Relaxed surfaces of Hf4CO10 (P21)

Miller indices refer to the conventional cell with roughly a = 12.8 Å, b = 5.2 Å, c = 5.3 Å, beta = 98.8°. A slab's termination, or an adsorbate's site, needn't be the most stable one. Unless it was free, the lattice is the bulk crystal's, which may come from another functional.

A (11-1) slab (6 C, 24 Hf and 60 O atoms), relaxed in r2SCAN with the first 31 atoms held:
90
Lattice="7.4342 0 0 2.3396 12.7909 0 0 0 27.0833" pbc="T T F"
Hf 8.369 12.449 11.911
O 2.655 11.084 12.235
O 6.392 11.604 12.196
Hf 4.364 12.561 12.238
O 5.262 1.536 12.265
O 2.352 5.628 12.273
O 0.293 0.807 12.528
Hf 3.578 2.664 12.634
O 5.323 4.057 12.629
O 1.485 3.372 12.657
O 5.652 9.188 12.664
Hf 6.956 2.667 12.929
O 5.705 7.045 13.328
C 5.755 8.271 13.625
O 2.894 1.051 13.718
O 8.194 9.742 13.659
Hf 1.78 5.08 14.058
Hf 6.542 10.696 14.076
O 4.417 11.46 14.101
O 8.233 12.149 14.096
O 3.185 8.627 14.245
O 7.238 4.405 14.344
O 1.448 7.179 14.296
Hf 2.389 10.583 14.325
O 3.464 3.891 14.419
C 2.669 7.487 14.407
Hf 5.276 5.313 14.46
O 3.448 6.446 14.699
O 6.493 2.031 14.81
O 5.929 8.77 14.774
Hf 2.337 0.333 15.566
O 6.488 0.822 7.55
O 2.668 11.142 8.53
Hf 4.628 11.882 8.541
O 3.982 0.42 8.581
O 1.568 0.963 8.588
O 6.358 10.732 8.594
Hf 8.113 12.079 8.592
Hf 7.218 2.022 8.935
O 1.919 8.468 8.923
O 5.237 3.054 9.019
O 1.542 3.389 9.042
Hf 3.178 2.156 9.312
O 1.894 6.331 9.6
O 5.278 6.397 9.893
C 1.993 7.588 9.852
O 4.486 9.203 9.936
O 6.505 0.51 10.07
Hf 2.717 9.947 10.308
C 6.39 6.803 10.397
O 6.841 7.966 10.395
O 8.14 10.869 10.423
O 4.522 11.581 10.448
Hf 5.417 4.38 10.542
Hf 6.145 9.947 10.609
O 7.124 3.292 10.79
O 3.475 3.774 10.754
Hf 1.507 4.675 10.799
O 7.072 5.81 10.943
O 2.194 8.059 11.041
O 2.805 1.37 11.106
O 6.336 11.756 15.851
O 2.747 12.245 15.86
O 5.843 6.425 15.97
Hf 5.801 0.475 16.102
O 1.632 2.132 16.085
O 5.28 4.024 16.171
O 1.647 4.613 16.177
O 3.999 1.442 16.348
O 1.954 9.745 16.327
Hf 7.314 3.255 16.36
Hf 3.318 3.408 16.467
O 4.453 10.209 17.023
O 2.106 7.647 17.141
C 2.104 8.879 17.335
O 6.691 1.689 17.357
Hf 5.487 5.691 17.693
Hf 2.843 11.308 17.671
O 8.166 11.836 17.676
Hf 6.016 11.081 17.758
O 3.567 4.88 17.874
O 7.162 4.599 17.955
O 4.56 12.423 18.097
Hf 1.499 5.852 18.201
O 7.111 7.161 18.408
O 2.261 9.445 18.472
O 4.999 7.615 18.59
C 6.196 8.058 18.582
O 6.504 9.3 18.701
O 1.783 5.734 19.929

A (22-1) slab (10 C, 40 Hf and 100 O atoms), relaxed in r2SCAN with the first 55 atoms held:
150
Lattice="11.778 0 0 -4.1008 13.1432 0 0 0 25.9425" pbc="T T F"
O 10.798 1.627 11.034
Hf 6.79 10.868 11.128
O 5.035 2.085 11.204
O 2.687 9.312 11.43
Hf 0.877 0.489 11.57
O 3.546 4.825 11.707
O -3.048 9.973 11.696
O -0.285 3.909 11.991
Hf 4.461 8.221 12.024
Hf 6.94 2.747 12.134
O 8.741 3.496 12.097
O 6.322 4.766 12.052
O 8.431 1.071 12.209
O -1.731 12.418 12.244
Hf 4.238 0.318 12.31
O 2.584 1.797 12.261
O 3.386 11.551 12.382
C 6.826 5.833 12.499
Hf -1.23 10.465 12.631
O 7.196 12.299 12.553
O 6.056 6.908 12.665
Hf 7.917 8.171 12.727
O 0.333 8.967 12.674
O 6.274 9.469 12.702
O 0.649 11.495 12.651
O 8.037 6.037 12.8
Hf 10.124 2.359 12.875
O -0.418 5.973 12.86
C -0.628 4.734 12.978
O 3.172 7.173 13.045
O 6.074 0.946 13.279
O 0.311 1.405 13.449
Hf 2.067 10.187 13.373
O -2.036 8.632 13.675
Hf 3.83 12.951 13.816
O 4.006 9.292 13.942
O -1.178 4.144 13.952
O 6.77 3.228 14.236
O 4.017 2.815 14.343
O 1.598 4.086 14.298
Hf -0.262 7.54 14.269
Hf 2.217 2.066 14.379
O 3.707 0.391 14.455
O 9.638 1.116 14.507
O 5.324 11.737 14.489
O -1.338 10.87 14.627
Hf 7.192 12.78 14.556
C 2.103 5.153 14.745
O 2.472 11.618 14.799
O 1.333 6.227 14.91
O 7.387 8.286 14.92
O 1.551 8.788 14.948
Hf 5.825 9.785 14.877
O 7.703 10.814 14.896
Hf 3.193 7.49 14.972
O 3.759 5.923 6.971
O 3.616 8.199 7.046
O 0.597 10.941 7.211
O 0.185 0.289 7.284
O 6.477 4.674 7.317
C 4.221 7.057 7.281
O 9.125 5.09 7.443
Hf 2.002 9.722 7.735
O 5.867 2.39 7.819
Hf 4.779 4.149 7.798
O 5.357 7.191 7.888
Hf 1.594 1.57 7.96
O 0.39 3.053 7.955
O 8.419 1.417 8.067
O -1.636 12.736 8.11
Hf 7.954 3.407 8.214
O 6.861 10.247 8.183
Hf -3.505 11.754 8.151
O 3.833 10.49 8.296
C 8.751 5.857 8.4
O 9.079 7.139 8.383
O -2.159 10.2 8.381
O 3.452 2.497 8.543
Hf 5.304 9.193 8.466
O 1.1 8.323 8.628
Hf -0.398 11.38 8.896
O 8.059 5.363 9.339
Hf 5.661 1.265 9.429
O 9.633 3.084 9.364
O 1.609 10.63 9.561
O 4.473 4.626 9.742
Hf -2.522 8.662 9.687
Hf -0.229 3.431 9.827
O -0.768 5.465 9.81
O 1.397 1.599 9.938
O 2.966 13.084 9.899
Hf 8.949 1.149 9.953
O 7.219 2.541 10.077
O 1.631 4.186 10.084
O -3.7 12.122 10.072
O 0.192 12.991 10.118
C -0.244 6.459 10.333
O 5.359 12.158 10.298
O 5.086 9.569 10.402
Hf 3.49 11.224 10.394
O -0.754 10.033 10.456
Hf 3.002 3.043 10.58
O 0.962 6.67 10.642
O 4.278 6.677 10.591
O -1.02 7.544 10.558
O 7.569 8.216 10.579
Hf 0.877 8.782 10.606
C 4.09 5.435 10.762
Hf 5.355 1.647 15.14
O 3.309 5.349 15.079
O 6.454 5.307 15.099
C 6.371 4.055 15.218
O -1.288 6.319 15.437
O 1.278 0.085 15.516
O 7.366 0.75 15.622
Hf -2.603 9.589 15.719
O 5.082 7.954 15.769
O -0.686 8.641 16.023
O 5.896 3.438 16.22
O 1.548 2.428 16.346
Hf -0.925 12.267 16.261
Hf 6.945 6.92 16.517
O 10.63 0.07 16.582
Hf 9.035 1.27 16.575
O 5.033 0.361 16.661
O 5.724 10.262 16.836
Hf 2.376 12.089 16.773
O 0.607 11.021 16.917
O -2.3 10.93 17.037
O 2.847 7.832 17.076
O 8.706 7.87 17.089
Hf 1.17 9.045 17.072
C 0.857 3.209 17.206
O 8.915 3.167 17.222
O 0.855 4.416 17.183
O 7.856 5.125 17.23
Hf -1.308 6.919 17.27
C 8.897 4.458 17.502
O 2.916 10.294 17.505
Hf 0.759 0.487 17.611
Hf 4.553 8.81 17.815
O 4.184 12.947 17.808
O 2.616 0.185 17.85
O 9.91 5.003 18.027
O 0.191 2.427 18.058
O 5.96 7.414 18.089
O 0.175 7.813 18.236
Hf 5.742 11.658 18.312
O 7.37 12.512 18.917
O 5.037 10.128 19.27

A (012) slab (10 C, 40 Hf and 100 O atoms), relaxed in r2SCAN with the first 59 atoms held:
150
Lattice="11.7311 0 0 -0.8886 12.7012 0 0 0 26.8423" pbc="T T F"
Hf 8.419 8.022 11.23
Hf 8.961 0.406 11.308
Hf 3.562 2.577 11.44
Hf 3.005 10.278 11.511
O 10.868 1.073 11.896
O 5.115 1.261 11.928
O 4.614 8.805 11.923
O 10.362 8.834 11.935
O 3.052 4.511 12.195
O 0.01 6.004 12.186
O 2.45 7.172 12.195
O 2.058 11.986 12.165
Hf 1.17 0.316 12.316
Hf 0.698 8.023 12.344
O -0.051 3.297 12.517
O 7.399 4.496 12.62
O -0.612 11.18 12.579
O 7.432 6.739 12.666
O 7.084 11.941 12.658
C 4.158 4.715 12.773
Hf 6.149 10.132 12.915
Hf 6.738 2.519 12.97
O 4.865 3.602 12.96
O 4.356 11.103 12.952
O 4.632 5.826 13.139
O 8.689 1.606 13.202
O 8.141 9.147 13.22
O 2.746 1.563 13.287
C 7.283 5.566 13.28
O 2.212 9.322 13.34
Hf 4.282 0.078 13.641
Hf 3.739 7.694 13.563
Hf 10.613 2.249 13.773
Hf 10.056 9.95 13.844
O 6.188 0.746 14.229
O 0.435 0.934 14.26
O -0.066 8.478 14.255
O 5.682 8.507 14.268
O 10.103 4.184 14.528
O 7.061 5.677 14.519
O 9.501 6.845 14.528
O 9.109 11.659 14.498
Hf 7.333 12.69 14.648
Hf 7.749 7.695 14.677
O 7 2.969 14.85
O 6.439 10.852 14.912
O 2.719 4.169 14.953
O 2.752 6.412 14.999
O 2.404 11.614 14.991
C 11.209 4.388 15.106
Hf 1.469 9.805 15.248
Hf 2.058 2.192 15.303
O 0.185 3.274 15.292
O -0.323 10.775 15.284
O 4.009 1.279 15.535
O -0.048 5.498 15.472
O 9.797 1.236 15.62
C 2.603 5.238 15.612
O 3.461 8.819 15.553
O 0.818 4.972 7.118
O 0.576 0.153 7.32
O 9.207 2.369 7.362
C 1.781 5.346 7.736
O 5.344 5.326 7.819
O 5.297 7.569 7.834
Hf 10.553 0.946 7.864
O 5.737 0.006 8.049
O 8.676 11.926 7.957
O 1.966 6.652 8.064
O 2.162 11.701 8.118
O 2.751 4.524 8.151
C 5.029 6.445 8.369
Hf 3.977 11.054 8.391
O 6.33 2.562 8.592
Hf 4.502 3.61 8.587
O 5.873 10.001 8.632
Hf 1.838 0.46 8.766
O 0.36 2.07 8.844
O -0.019 9.427 8.763
Hf 8.279 2.927 8.96
O 8.293 5.045 9.047
Hf 1.471 8.293 9.1
Hf 7.737 10.747 9.205
O 3.747 1.711 9.396
O 3.267 9.247 9.524
O 4.498 6.494 9.554
O 9.738 1.585 9.718
O 9.105 9.229 9.681
Hf 5.898 0.829 9.837
Hf 5.445 8.394 9.854
C 9.106 5.168 10.025
O 6.71 12.392 9.958
O 7.035 7.33 10.062
O 0.064 12.137 10.237
O 0.425 4.802 10.299
O 4.006 11.648 10.297
O 4.721 3.844 10.422
O 9.627 4.003 10.392
O 0.456 7.038 10.364
Hf 10.807 10.303 10.4
Hf 11.445 2.772 10.593
O 9.415 6.222 10.629
O 9.09 11.505 10.657
O 1.657 1.88 11.009
O 7.431 2.037 10.963
C 0.291 5.849 10.958
O 1.134 9.459 10.995
O 6.872 9.638 11.074
O 9.224 9.022 15.635
Hf 10.869 7.352 15.743
Hf 10.437 12.411 15.97
Hf 5.91 1.979 16.09
Hf 5.375 9.62 16.151
O 1.541 0.425 16.51
O 7.527 0.631 16.527
O 1.065 8.076 16.512
O 7.042 8.14 16.568
O 2.399 5.355 16.86
O 4.899 6.292 16.854
Hf 3.166 7.346 17.028
O 4.416 11.165 17.011
Hf 2.717 12.305 17.051
O 2.14 2.748 17.269
O 5.462 3.73 17.287
O 1.645 10.479 17.376
O 9.68 11.18 17.422
Hf 8.63 9.573 17.454
Hf 9.214 1.767 17.609
O 7.513 3.076 17.591
O 10.513 8.262 17.65
O 6.848 10.521 17.628
O 5.276 0.8 17.844
C 6.604 4.001 17.755
O 10.137 5.73 17.825
O 11.098 1.088 17.871
Hf 6.172 7.089 17.987
O 4.804 8.506 17.984
Hf 5.961 12.306 18.077
Hf 1.329 1.388 18.27
O 10.054 3.556 18.419
O 6.902 5.1 18.359
Hf 0.784 8.925 18.367
C 10.018 4.777 18.714
O 2.726 0.188 18.804
O 2.255 7.8 18.769
O 8.341 0.617 18.932
O 8.177 8.099 19.006
Hf 9.937 7.269 19.33
O 9.907 5.217 19.93
O -0.382 8.383 20.008

A (21-2) slab (10 C, 40 Hf and 100 O atoms), relaxed in r2SCAN with the first 55 atoms held:
150
Lattice="11.7311 0 0 1.4827 12.9183 0 0 0 26.3729" pbc="T T F"
Hf 7.749 10.886 11.169
O 9.501 10.039 11.336
Hf 6.738 5.443 11.446
Hf 1.17 3.152 11.632
O 3.461 12.25 11.58
O 9.263 12.457 11.627
O 7.061 8.947 11.75
Hf 3.894 0.306 11.871
O 2.947 2.136 11.864
O 2.752 9.805 11.932
O 8.689 4.675 11.992
O 2.746 4.666 12.087
O 7.973 2.272 12.34
Hf 10.613 5.481 12.293
O 10.103 7.557 12.298
Hf 10.79 11.02 12.424
O 0.276 1.533 12.541
O 2.719 7.697 12.699
O 11.683 9.124 12.703
C 11.209 7.956 12.763
O 6.986 12 12.786
O 12.733 12.032 12.787
O 5.245 1.596 12.916
C 2.603 8.933 12.928
Hf 4.282 3.409 12.953
O 7 6.541 13.037
Hf 7.038 0.678 13.233
O 12.167 4.43 13.222
O 6.188 4.244 13.261
O 11.917 6.985 13.339
Hf 3.07 11.423 13.462
O 4.821 10.576 13.63
Hf 2.058 5.98 13.74
O 3.1 0.076 13.921
Hf 8.221 3.689 13.925
O 10.512 12.787 13.873
O 2.381 9.484 14.044
Hf 10.945 0.844 14.165
O 9.998 2.673 14.158
O 9.804 10.342 14.226
O 4.009 5.212 14.286
O 9.797 5.203 14.381
O 3.293 2.809 14.633
Hf 5.933 6.018 14.586
O 5.423 8.095 14.592
Hf 6.11 11.557 14.717
O 7.328 2.07 14.834
O 9.77 8.234 14.993
O 7.003 9.661 14.997
C 6.529 8.493 15.057
O 2.306 12.537 15.08
O 8.053 12.569 15.081
O 0.565 2.133 15.21
Hf 11.333 3.946 15.247
C 9.655 9.47 15.222
O 7.363 6.534 6.477
O 7.826 8.765 6.526
C 7.948 7.553 6.954
O 6.678 3.698 7.42
O 5.652 0.867 7.621
O 0.714 3.483 7.571
O 2.797 0.76 7.917
Hf 7.935 5.007 7.928
O 8.706 7.375 8.004
O 10.634 9.577 7.96
O 9.722 4.291 8.181
Hf 8.799 9.658 8.164
O 4.799 10.929 8.247
O 11.233 12.166 8.162
O 11.879 6.694 8.429
Hf 2.086 2.44 8.51
Hf 5.797 12.626 8.584
Hf 5.823 2.392 8.746
O 3.889 3.498 8.664
O 2.232 9.522 8.671
Hf 11.545 4.662 8.846
Hf 12.248 10.471 8.862
O 8.458 11.472 9.108
O 3.277 6.816 9.404
O 2.089 11.868 9.411
O 7.677 1.757 9.478
C 11.784 7.222 9.614
Hf 10.109 12.789 9.575
O 7.462 9.196 9.651
Hf 3.592 10.474 9.686
O 7.581 4.472 9.805
O 1.65 4.217 9.862
O 11.885 8.394 9.948
O 4.674 1.161 10.05
O 0.985 1.758 10.043
Hf 3.58 4.859 10.135
C 4.241 7.373 10.057
O 4.564 8.561 10.066
O 7.442 7.133 10.428
O 9.983 1.191 10.498
O 11.536 6.239 10.52
O 5.848 11.638 10.49
O 11.579 11.446 10.57
Hf 8.896 2.9 10.688
C 7.305 8.364 10.668
O 10.876 3.866 10.825
O 4.923 6.466 10.76
Hf 0.038 0.095 10.945
O 5.171 3.996 10.986
O 2.208 7.104 15.326
Hf 2.359 1.137 15.578
O 1.469 4.788 15.612
O 7.523 4.937 15.557
O 7.258 7.523 15.614
Hf 9.064 6.478 15.814
Hf 10.124 11.961 15.762
O 4.261 0.568 16.104
O 10.212 0.694 16.099
O 11.846 11.082 16.12
Hf 3.721 4.173 16.214
O 9.422 9.975 16.348
O 5.284 10.947 16.397
O 5.057 5.917 16.503
O 11.005 5.93 16.515
Hf 6.209 1.198 16.719
O 5.357 3.241 16.795
O 10.103 3.412 16.8
Hf 1.291 6.55 16.945
Hf 1.431 12.1 17.13
O 8.021 0.137 17.299
O 2.46 2.81 17.256
O 1.922 0.023 17.422
O 12.357 8.536 17.401
Hf 9.466 1.534 17.748
O 7.545 2.452 17.735
O 8.671 5.93 17.656
Hf 7.165 4.411 17.824
O 5.555 8.529 17.782
C 1.783 8.961 17.759
O 2.954 5.333 17.911
O 2.105 10.18 17.892
Hf 5.248 12.123 17.856
O 2.64 7.974 17.977
O 5.395 0.22 18.285
Hf 10.33 4.724 18.316
Hf 4.613 6.698 18.287
O 10.689 0.162 18.527
Hf 1.617 3.742 18.735
O 12.295 5.447 18.71
O 11.606 3.02 18.853
C 5.19 9.104 18.892
O 5.86 5.369 18.99
O 5.234 10.37 19.079
O 8.783 3.988 19.187
O 4.749 8.28 19.785

A (10-1) slab (6 C, 24 Hf and 60 O atoms), relaxed in r2SCAN with the first 44 atoms held:
90
Lattice="5.2393 0 0 0 13.0031 0 0 0 30.8569" pbc="T T F"
C 4.957 6.496 12.148
Hf 2.457 11.076 12.107
O 4.627 5.282 12.242
O 1.321 1.776 12.602
O 4.024 2.273 12.629
O 3.488 12.786 12.616
O 1.858 4.286 12.733
O 4.477 7.38 13.022
O 1.404 9.392 13.126
O 0.868 11.883 13.139
O 3.941 9.89 13.153
O 2.007 6.384 13.513
Hf 5.077 0.589 13.648
C 2.337 5.17 13.607
Hf 2.41 2.642 14.166
Hf 2.877 8.165 14.247
O 3.08 4.647 14.486
Hf 0.283 10.466 14.635
O 0.832 3.284 15.121
O 4.46 12.157 15.111
O 1.42 0.909 15.158
O 3.915 1.622 15.232
O 1.295 8.706 15.625
O 3.452 7.044 15.736
O 4.04 9.419 15.699
O 1.84 11.174 15.745
Hf 2.903 12.865 16.222
O 0.461 5.681 16.371
Hf 0.257 2.163 16.61
Hf 5.03 7.686 16.691
C 4.957 5.158 17.25
Hf 2.457 9.739 17.209
O 4.627 3.944 17.344
O 1.321 0.438 17.704
O 4.024 0.936 17.731
O 3.488 11.448 17.718
O 1.858 2.948 17.835
O 4.477 6.042 18.124
O 1.404 8.055 18.228
O 0.868 10.545 18.241
O 3.941 8.552 18.255
O 2.007 5.046 18.615
C 2.337 3.832 18.709
Hf 5.077 12.255 18.75
O 0.537 0.377 7.764
O 1.375 3.368 7.751
O 2.714 7.888 8.213
O 4.778 10.35 8.206
O 2.123 11.3 8.201
Hf 0.179 1.996 8.638
Hf 3.09 9.866 8.951
Hf 0.479 11.851 9.085
Hf 2.399 4.173 9.185
O 3.381 5.998 9.185
C 3.25 7.261 9.184
O 4.495 0.529 9.946
O 4.03 3.094 9.948
O 1.505 2.302 10.133
O 0.983 4.759 10.242
O 3.66 8.004 10.185
O 1.412 9.932 10.577
O 4.017 10.589 10.697
O 1.83 12.512 10.664
Hf 2.966 1.082 11.072
O 0.494 7.024 11.299
Hf 0.261 3.473 11.574
Hf 5.147 9.071 11.573
Hf 2.527 1.257 19.284
Hf 2.881 6.855 19.283
O 3.114 3.304 19.558
Hf 0.346 9.246 19.785
O 4.45 10.819 20.193
O 1.397 12.742 20.16
O 4.031 0.395 20.28
O 3.603 5.569 20.615
O 1.041 2.323 20.672
O 4.124 8.026 20.724
O 1.411 7.234 20.908
O 1.875 9.799 20.911
C 0.63 3.067 21.673
O 0.761 4.33 21.672
Hf 5.019 6.155 21.672
Hf 3.099 11.48 21.772
Hf 0.47 0.462 21.906
Hf 2.798 8.332 22.219
O 0.094 2.439 22.644
O 4.743 12.03 22.656
O 2.158 12.981 22.651
O 3.995 6.96 23.106
O 3.156 9.951 23.093
